Relaxed structures: In2S2Te

In In2S2Te, one S atom in 12 was replaced by Cl, As or Sb. All runs used one cell of 30 atoms, in which the atoms and the lattice relaxed.

In2S2Te (I41md), relaxed in PBEsol (our DFT code):
{"group": "I4_1md", "cell": {"a": 7.537, "c": 10.953}, "sites": [["In", "8b", 0, 0.2716, 0.2504], ["S", "8b", 0, 0.244, 0.0253], ["Te", "4a", 0, 0, 0.4145]]}

In2S2Te (I41md), relaxed in vdW-DF3-opt2 (Quantum ESPRESSO):
{"group": "I4_1md", "cell": {"a": 7.542, "c": 10.888}, "sites": [["In", "8b", 0, 0.2706, 0.2503], ["S", "8b", 0, 0.2465, 0.0225], ["Te", "4a", 0, 0, 0.4202]]}

Cl substituting for S in In2S2Te (I41md), 1 in 12, relaxed in PBEsol (our DFT code):
30
Lattice="0 7.5774 -0.0124 7.5635 0 0 3.7817 3.8164 -16.3513" pbc="T T T"
Te 7.563 6.772 -15.069
Cl 3.782 6.022 -14.023
S 3.782 9.58 -13.965
In 5.784 8.163 -13.472
In 9.343 8.163 -13.472
Te 7.563 10.528 -12.798
In 7.563 5.572 -11.342
S 5.632 7.334 -11.125
S 9.495 7.334 -11.125
In 7.563 8.838 -10.547
Te 3.782 3.448 -9.947
S 7.563 5.519 -8.73
In 5.854 3.773 -8.208
In 9.273 3.773 -8.208
S 7.563 9.456 -8.187
Te 3.782 7.784 -7.277
S 1.945 3.964 -5.744
S 5.618 3.964 -5.744
In 3.782 5.694 -5.528
In 3.782 2.247 -5.449
Te 7.563 7.749 -4.543
S 3.782 1.989 -2.982
S 3.782 5.882 -3.043
In 2.07 7.718 -2.77
In 5.494 7.718 -2.77
Te 7.563 3.886 -1.886
S 1.833 0.111 -0.277
S 5.73 0.111 -0.277
In 7.563 1.834 -0.104
In 7.563 5.935 -0.091

Cl substituting for S in In2S2Te (I41md), 1 in 12, relaxed in vdW-DF3-opt2 (Quantum ESPRESSO):
30
Lattice="0 7.5799 -0.0042 7.5594 0 0 3.7797 3.8003 -16.2886" pbc="T T T"
Te 7.559 7.048 -15.322
Cl 3.78 5.977 -13.916
S 3.78 9.606 -13.873
In 5.793 8.16 -13.471
In 9.326 8.16 -13.471
Te 7.559 3.023 -12.791
In 7.559 5.569 -11.183
S 5.625 7.364 -11.1
S 9.494 7.364 -11.1
In 7.559 8.904 -10.535
Te 3.78 3.562 -9.963
S 7.559 5.607 -8.565
In 5.842 3.81 -8.154
In 9.277 3.81 -8.154
S 7.559 9.475 -8.152
Te 3.78 7.688 -7.282
S 1.924 3.895 -5.669
S 5.635 3.895 -5.669
In 3.78 5.629 -5.454
In 3.78 2.163 -5.434
Te 7.559 7.657 -4.565
S 3.78 5.805 -2.959
S 3.78 1.951 -2.946
In 2.059 7.666 -2.735
In 5.5 7.666 -2.735
Te 7.559 3.836 -1.911
S 1.854 0.068 -0.236
S 5.706 0.068 -0.236
In 7.559 1.793 -0.074
In 7.559 5.889 -0.079

Cl substituting for S in In2S2Te (I41md), 1 in 12, relaxed in r2SCAN (our DFT code):
30
Lattice="0 7.6731 -0.005 7.6317 0 0 3.8158 3.8483 -16.6274" pbc="T T T"
Te 7.632 7.188 -15.497
Cl 3.816 6.086 -14.297
S 3.816 9.692 -14.213
In 5.852 8.32 -13.709
In 9.411 8.32 -13.709
Te 7.632 3.034 -12.986
In 7.632 5.661 -11.415
S 5.716 7.478 -11.363
S 9.547 7.478 -11.363
In 7.632 9.005 -10.758
Te 3.816 3.658 -10.068
S 7.632 5.611 -8.79
S 7.632 1.951 -8.389
In 5.91 3.847 -8.321
In 9.354 3.847 -8.321
Te 3.816 7.757 -7.317
S 1.986 3.921 -5.845
S 5.646 3.921 -5.845
In 3.816 2.182 -5.551
In 3.816 5.659 -5.565
Te 7.632 7.741 -4.561
S 3.816 1.912 -3.074
S 3.816 5.906 -3.083
In 2.091 7.744 -2.801
In 5.541 7.744 -2.801
Te 7.632 3.892 -1.835
S 1.828 7.735 -0.319
S 5.804 7.735 -0.319
In 7.632 1.8 -0.084
In 7.632 5.976 -0.072

Cl substituting for S in In2S2Te (I41md), 1 in 12, relaxed in HSE06 (our DFT code):
30
Lattice="0 7.7159 -0.0025 7.6625 0 0 3.8312 3.8642 -16.8174" pbc="T T T"
Te 7.662 7.291 -15.605
Cl 3.831 6.108 -14.529
S 3.831 9.728 -14.412
In 5.886 8.42 -13.837
In 9.439 8.42 -13.837
Te 7.662 3.055 -13.068
In 7.662 5.704 -11.517
S 5.759 7.535 -11.516
S 9.566 7.535 -11.516
In 7.662 9.049 -10.87
Te 3.831 3.681 -10.121
S 7.662 5.606 -8.88
S 7.662 1.971 -8.513
In 5.937 3.858 -8.4
In 9.387 3.858 -8.4
Te 3.831 7.786 -7.346
S 2.017 3.924 -5.93
S 5.646 3.924 -5.93
In 3.831 2.182 -5.611
In 3.831 5.669 -5.627
Te 7.662 7.77 -4.582
S 3.831 5.946 -3.151
S 3.831 1.88 -3.14
In 2.101 7.769 -2.845
In 5.562 7.769 -2.845
Te 7.662 3.912 -1.821
S 1.812 7.768 -0.37
S 5.85 7.768 -0.37
In 7.662 1.798 -0.105
In 7.662 6.007 -0.082

As substituting for S in In2S2Te (I41md), 1 in 12, spin-polarized, relaxed in PBEsol (our DFT code):
30
Lattice="0 7.4247 0.0633 7.5844 0 0 3.7922 3.5761 -16.586" pbc="T T T"
In 3.792 5.154 -16.468
Te 7.584 7.556 -15.496
S 3.792 9.036 -14.137
As 3.792 5.17 -13.878
In 5.515 7.167 -13.743
In 9.653 7.167 -13.743
Te 7.584 3.866 -12.86
S 5.733 7.502 -11.276
S 9.435 7.502 -11.276
In 7.584 9.194 -11.055
In 7.584 5.821 -10.937
Te 3.792 3.743 -10.066
S 7.584 1.902 -8.638
S 7.584 5.55 -8.49
In 5.854 3.709 -8.273
In 9.315 3.709 -8.273
Te 3.792 7.387 -7.341
S 1.941 3.658 -5.812
S 5.643 3.658 -5.812
In 3.792 1.95 -5.548
In 3.792 5.364 -5.523
Te 7.584 7.372 -4.534
S 3.792 1.76 -3.083
S 3.792 5.533 -3.064
In 2.056 7.359 -2.738
In 5.528 7.359 -2.738
Te 7.584 3.525 -1.82
S 1.854 7.279 -0.285
S 5.731 7.279 -0.285
In 7.584 5.58 -0.036

As substituting for S in In2S2Te (I41md), 1 in 12, spin-polarized, relaxed in r2SCAN (our DFT code):
30
Lattice="0 7.5403 0.0617 7.6882 0 0 3.8441 3.6373 -16.7961" pbc="T T T"
In 3.844 5.273 -16.727
Te 7.688 7.727 -15.641
S 3.844 9.172 -14.34
As 3.844 5.357 -14.136
In 5.588 7.32 -13.911
In 9.789 7.32 -13.911
Te 7.688 3.866 -12.952
S 5.846 7.587 -11.433
S 9.531 7.587 -11.433
In 7.688 9.293 -11.159
In 7.688 5.881 -11.085
Te 3.844 3.763 -10.133
S 7.688 1.943 -8.738
S 7.688 5.586 -8.629
In 5.943 3.751 -8.37
In 9.434 3.751 -8.37
Te 3.844 7.494 -7.38
S 1.999 3.712 -5.904
S 5.689 3.712 -5.904
In 3.844 1.986 -5.621
In 3.844 5.433 -5.589
Te 7.688 7.463 -4.554
S 3.844 1.749 -3.152
S 3.844 5.645 -3.122
In 2.093 7.467 -2.785
In 5.595 7.467 -2.785
Te 7.688 3.643 -1.818
S 1.846 7.429 -0.325
S 5.842 7.429 -0.325
In 7.688 5.714 -0.038

As substituting for S in In2S2Te (I41md), 1 in 12, spin-polarized, relaxed in HSE06 (our DFT code):
30
Lattice="0 7.571 0.0715 7.6982 0 0 3.8491 3.6309 -16.8934" pbc="T T T"
In 3.849 5.23 -16.807
Te 7.698 7.581 -15.716
S 3.849 9.149 -14.438
As 3.849 5.331 -14.206
In 5.594 7.315 -13.984
In 9.803 7.315 -13.984
Te 7.698 3.926 -13.004
S 5.872 7.636 -11.518
S 9.525 7.636 -11.518
In 7.698 9.353 -11.236
In 7.698 5.937 -11.13
Te 3.849 3.819 -10.162
S 7.698 1.988 -8.829
S 7.698 5.601 -8.688
In 5.949 3.776 -8.416
In 9.448 3.776 -8.416
Te 3.849 7.532 -7.375
S 2.02 3.73 -5.957
S 5.678 3.73 -5.957
In 3.849 1.998 -5.643
In 3.849 5.457 -5.614
Te 7.698 7.505 -4.535
S 3.849 1.734 -3.181
S 3.849 5.685 -3.154
In 2.096 7.493 -2.785
In 5.602 7.493 -2.785
Te 7.698 3.617 -1.774
S 1.832 7.429 -0.329
S 5.866 7.429 -0.329
In 7.698 5.709 -0.04

Sb substituting for S in In2S2Te (I41md), 1 in 12, spin-polarized, relaxed in PBEsol (our DFT code):
30
Lattice="0 7.4342 0.0983 7.5887 0 0 3.7944 3.5055 -16.6734" pbc="T T T"
In 3.794 5.042 -16.571
Te 7.589 7.377 -15.575
S 3.794 8.981 -14.204
Sb 3.794 4.882 -13.789
In 5.542 7.14 -13.779
In 9.635 7.14 -13.779
Te 7.589 3.896 -12.904
S 5.741 7.525 -11.312
S 9.436 7.525 -11.312
In 7.589 9.219 -11.066
In 7.589 5.846 -10.958
Te 3.794 3.743 -10.082
S 7.589 1.897 -8.685
S 7.589 5.546 -8.518
In 5.859 3.702 -8.293
In 9.318 3.702 -8.293
Te 3.794 7.383 -7.35
S 1.944 3.642 -5.837
S 5.645 3.642 -5.837
In 3.794 1.928 -5.581
In 3.794 5.351 -5.539
Te 7.589 7.368 -4.539
S 3.794 1.724 -3.121
S 3.794 5.507 -3.082
In 2.056 7.331 -2.747
In 5.532 7.331 -2.747
Te 7.589 3.505 -1.803
S 1.858 7.253 -0.294
S 5.731 7.253 -0.294
In 7.589 5.566 -0.038

Sb substituting for S in In2S2Te (I41md), 1 in 12, spin-polarized, relaxed in r2SCAN (our DFT code):
30
Lattice="0 7.5511 0.1029 7.6861 0 0 3.843 3.5532 -16.8953" pbc="T T T"
In 3.843 5.132 -16.842
Te 7.686 7.518 -15.721
S 3.843 9.096 -14.419
Sb 3.843 5.042 -14.052
In 5.612 7.282 -13.946
In 9.76 7.282 -13.946
Te 7.686 3.901 -13
S 5.846 7.611 -11.466
S 9.526 7.611 -11.466
In 7.686 9.317 -11.17
In 7.686 5.91 -11.105
Te 3.843 3.758 -10.157
S 7.686 1.938 -8.79
S 7.686 5.581 -8.659
In 5.941 3.742 -8.394
In 9.431 3.742 -8.394
Te 3.843 7.495 -7.387
S 1.999 3.696 -5.934
S 5.687 3.696 -5.934
In 3.843 1.965 -5.653
In 3.843 5.422 -5.608
Te 7.686 7.469 -4.564
S 3.843 1.712 -3.19
S 3.843 5.619 -3.144
In 2.089 7.437 -2.793
In 5.597 7.437 -2.793
Te 7.686 3.607 -1.802
S 1.849 7.39 -0.336
S 5.837 7.39 -0.336
In 7.686 5.683 -0.041
